Relaxed structures: P63/mmc Pr(0001) on Pmmn Cu3Al(001)

7 cells of Pr(0001) on 4 of Cu3Al(001), with [1-540] along [210]; the film is strained by +3.4% and −2.2% in the plane and −0.8% along its normal. The learned potential PET-MAD placed the film on the substrate, for up to three pairs of terminations. DFT then relaxed up to 6 Å on each side of the interface, with the rest of the substrate held and the rest of the film rigid, and the same atoms of each slab alone.

The interface (Al24Cu72Pr28), relaxed in r2SCAN+rVV10:
124
Lattice="8.3503 5.0961 0 -8.3503 5.0961 0 0 0 35.84" pbc="T T F"
Cu -6.265 3.83 6.654
Cu -2.09 3.83 6.654
Cu 2.086 3.83 6.654
Cu 6.261 3.83 6.654
Cu -6.264 6.36 6.654
Cu -2.089 6.36 6.654
Cu 2.086 6.36 6.654
Cu 6.261 6.36 6.654
Al -4.176 2.549 7.176
Al -0.001 2.549 7.176
Al 4.174 2.549 7.176
Al -0.001 7.645 7.176
Cu -4.175 5.094 7.256
Cu 0 5.094 7.256
Cu 4.175 5.094 7.256
Cu 0 10.19 7.256
Cu -2.087 2.547 8.812
Cu 2.088 2.547 8.812
Al -6.261 5.096 8.797
Al -2.086 5.096 8.797
Al 2.089 5.096 8.797
Al 6.265 5.096 8.797
Cu -2.088 7.643 8.812
Cu 2.088 7.643 8.812
Cu 0 1.281 9.502
Cu -4.176 3.815 9.503
Cu -0.001 3.815 9.503
Cu 4.175 3.815 9.503
Cu -4.175 6.377 9.502
Cu 0 6.377 9.502
Cu 4.175 6.377 9.502
Cu -0.001 8.911 9.503
Cu -2.087 1.276 10.983
Cu 2.088 1.276 10.983
Cu -2.088 3.819 10.981
Cu 2.088 3.819 10.981
Cu -2.088 6.372 10.983
Cu 2.088 6.372 10.983
Cu -2.088 8.915 10.981
Cu 2.088 8.915 10.981
Cu 0 0 11.711
Al -4.175 2.548 11.724
Al 0 2.548 11.724
Al 4.175 2.548 11.724
Cu -4.175 5.096 11.711
Cu 0 5.096 11.711
Cu 4.175 5.096 11.711
Al 0 7.644 11.724
Cu -2.088 2.548 13.19
Cu 2.088 2.548 13.19
Al -6.263 5.096 13.177
Al -2.088 5.096 13.177
Al 2.088 5.096 13.177
Al 6.263 5.096 13.177
Cu -2.088 7.644 13.19
Cu 2.088 7.644 13.19
Cu -4.182 3.836 13.934
Cu 0.001 3.819 13.946
Cu 0.008 6.371 13.942
Cu 4.18 6.353 13.941
Cu -0.001 1.259 13.962
Cu 4.178 3.828 13.961
Cu -4.173 6.372 13.955
Cu -0.007 8.933 13.953
Cu -2.096 3.824 15.43
Cu 2.093 3.832 15.427
Cu 6.262 3.836 15.428
Cu -6.264 6.36 15.422
Cu -2.075 6.366 15.422
Cu 2.1 6.368 15.447
Cu 6.266 6.36 15.441
Cu 2.068 8.92 15.431
Al -4.18 2.551 16.082
Cu -4.191 5.104 16.124
Cu 0.011 5.087 16.092
Al 0.008 7.666 16.136
Al 0 2.534 16.155
Cu 4.186 5.085 16.162
Cu 8.329 5.098 16.208
Al -4.163 7.648 16.182
Cu 2.107 2.538 17.623
Cu -2.061 2.524 17.701
Al -6.306 5.091 17.725
Al -2.118 5.104 17.701
Cu -2.1 7.672 17.652
Al 2.112 5.087 17.772
Al 6.276 5.089 17.821
Cu 2.072 7.646 17.752
Cu -0.108 6.343 18.233
Cu 4.148 6.431 18.247
Cu -4.11 3.796 18.262
Cu 0.063 3.841 18.331
Cu 0.018 1.329 18.424
Cu 4.192 3.813 18.44
Cu -4.242 6.343 18.396
Cu 0.017 8.848 18.431
Pr 2.093 2.81 20.595
Pr -1.621 3.527 20.62
Pr -2.539 7.255 20.594
Pr -5.231 4.329 20.736
Pr 1.013 6.48 20.713
Pr 4.487 5.735 20.872
Pr 7.991 5.07 20.957
Pr -2.162 5.374 23.638
Pr 5.035 3.85 23.729
Pr 1.44 4.597 23.664
Pr -5.758 6.12 23.705
Pr 3.818 7.574 23.73
Pr -0.995 1.782 23.77
Pr 0.257 8.232 23.761
Pr 1.015 2.487 26.709
Pr -2.564 3.215 26.709
Pr -6.143 3.943 26.709
Pr 6.979 4.671 26.709
Pr 3.401 5.399 26.709
Pr -0.178 6.127 26.709
Pr -3.757 6.855 26.709
Pr 2.953 3.218 29.479
Pr -0.626 3.946 29.479
Pr -4.205 4.674 29.479
Pr -7.783 5.402 29.479
Pr 5.338 6.13 29.479
Pr 1.76 6.858 29.479
Pr -1.819 7.586 29.479

The strained slab of P63/mmc Pr(0001) alone (Pr28), relaxed in r2SCAN+rVV10:
28
Lattice="8.3503 5.0961 0 -8.3503 5.0961 0 0 0 22.4" pbc="T T F"
Pr 0.262 2.694 6.872
Pr -3.317 3.422 6.872
Pr 6.226 4.878 6.872
Pr 2.647 5.606 6.872
Pr -0.931 6.334 6.872
Pr -4.51 7.062 6.872
Pr 1.454 9.246 6.872
Pr 1.81 1.182 9.692
Pr -1.769 1.91 9.692
Pr 4.195 4.094 9.692
Pr 0.617 4.822 9.692
Pr -2.962 5.55 9.692
Pr 3.003 7.734 9.692
Pr -0.576 8.462 9.692
Pr 0.701 2.944 12.756
Pr -2.877 3.672 12.756
Pr -6.456 4.4 12.756
Pr 6.666 5.128 12.756
Pr 3.087 5.856 12.756
Pr -0.491 6.584 12.756
Pr -4.07 7.312 12.756
Pr 0.254 0.763 15.526
Pr 2.639 3.675 15.526
Pr -0.939 4.403 15.526
Pr -4.518 5.131 15.526
Pr 5.025 6.587 15.526
Pr 1.446 7.315 15.526
Pr -2.132 8.043 15.526

The interface (Al24Cu72Pr28), relaxed in r2SCAN+rVV10:
124
Lattice="8.3503 5.0961 0 -8.3503 5.0961 0 0 0 35.84" pbc="T T F"
Cu -2.086 2.546 6.641
Cu 2.089 2.546 6.641
Al -6.263 5.094 6.595
Al -2.088 5.094 6.595
Al 2.087 5.094 6.595
Al 6.262 5.094 6.595
Cu -2.086 7.641 6.641
Cu 2.089 7.641 6.641
Cu 0 1.275 7.241
Cu -4.174 3.814 7.241
Cu 0.001 3.814 7.241
Cu 4.176 3.814 7.241
Cu -4.175 6.371 7.241
Cu 0 6.371 7.241
Cu 4.176 6.371 7.241
Cu 0.001 8.91 7.241
Cu 2.086 1.273 8.787
Cu -2.087 3.821 8.787
Cu 2.088 3.821 8.787
Cu -2.089 6.369 8.787
Cu 2.086 6.369 8.787
Cu 6.261 6.369 8.787
Cu -2.087 8.917 8.787
Cu 2.088 8.917 8.787
Al -4.176 2.548 9.495
Al -0.001 2.548 9.495
Al 4.175 2.548 9.495
Cu -4.176 5.095 9.473
Cu 0 5.095 9.473
Cu 4.175 5.095 9.473
Al 0 7.644 9.495
Cu 0 10.191 9.473
Cu -2.087 2.546 10.977
Cu 2.088 2.546 10.977
Al -6.263 5.096 10.98
Al -2.088 5.096 10.98
Al 2.087 5.096 10.98
Al 6.263 5.096 10.98
Cu -2.087 7.643 10.977
Cu 2.088 7.643 10.977
Cu 0 1.27 11.712
Cu -4.175 3.826 11.712
Cu 0 3.826 11.712
Cu 4.175 3.826 11.712
Cu -4.175 6.366 11.712
Cu 0 6.366 11.712
Cu 4.175 6.366 11.712
Cu 0 8.922 11.712
Cu -2.088 1.278 13.162
Cu 2.088 1.278 13.162
Cu -2.088 3.818 13.162
Cu 2.088 3.818 13.162
Cu -2.088 6.374 13.162
Cu 2.088 6.374 13.162
Cu -2.088 8.914 13.162
Cu 2.088 8.914 13.162
Cu 0.009 0.007 13.918
Al -0.002 2.553 13.928
Al 4.173 2.563 13.913
Cu -4.18 5.093 13.91
Cu -0.009 5.091 13.916
Cu 4.177 5.096 13.915
Al -0.003 7.643 13.913
Al 4.176 7.634 13.916
Cu -2.087 2.548 15.422
Cu 2.08 2.546 15.436
Al -2.096 5.086 15.442
Al 2.079 5.091 15.4
Al 6.271 5.094 15.406
Cu 2.092 7.645 15.44
Al -6.267 5.097 15.452
Cu -2.095 7.64 15.454
Cu 0.004 1.292 16.148
Cu -4.18 3.799 16.089
Cu -4.184 6.385 16.071
Cu -0.001 6.37 16.114
Cu 0.002 8.911 16.102
Cu -0.017 3.813 16.169
Cu 4.161 3.839 16.156
Cu 4.183 6.346 16.156
Cu 2.094 3.791 17.637
Cu 2.128 6.372 17.625
Cu 6.215 6.389 17.642
Cu 6.202 3.829 17.656
Cu -2.04 6.341 17.734
Cu 2.048 1.26 17.781
Cu -2.055 3.795 17.751
Cu -6.303 3.851 17.77
Cu -4.133 5.1 18.104
Cu 8.193 5.075 18.195
Al -4.227 2.588 18.312
Cu 0.156 5.13 18.262
Al -4.162 7.59 18.291
Al -0.019 7.655 18.336
Al -0.003 2.531 18.464
Cu 4.138 5.078 18.501
Pr 2.495 3.481 20.663
Pr -0.994 4.637 20.692
Pr 5.726 6.577 20.674
Pr 1.959 7.002 20.688
Pr -2.146 8.082 20.681
Pr -4.402 5.021 20.814
Pr -7.765 5.303 20.801
Pr 0.626 2.627 23.666
Pr 3.24 5.488 23.689
Pr -0.406 6.345 23.707
Pr -4.079 7.009 23.713
Pr -2.854 3.409 23.778
Pr -6.366 4.05 23.787
Pr 6.724 4.8 23.802
Pr 0.461 0.615 26.752
Pr 2.847 3.527 26.752
Pr -0.732 4.255 26.752
Pr -4.31 4.983 26.752
Pr 5.233 6.439 26.752
Pr 1.654 7.167 26.752
Pr -1.924 7.895 26.752
Pr -1.179 2.073 29.522
Pr 4.785 4.258 29.522
Pr 1.206 4.986 29.522
Pr -2.372 5.713 29.522
Pr -5.951 6.441 29.522
Pr 3.592 7.898 29.522
Pr 0.013 8.626 29.522
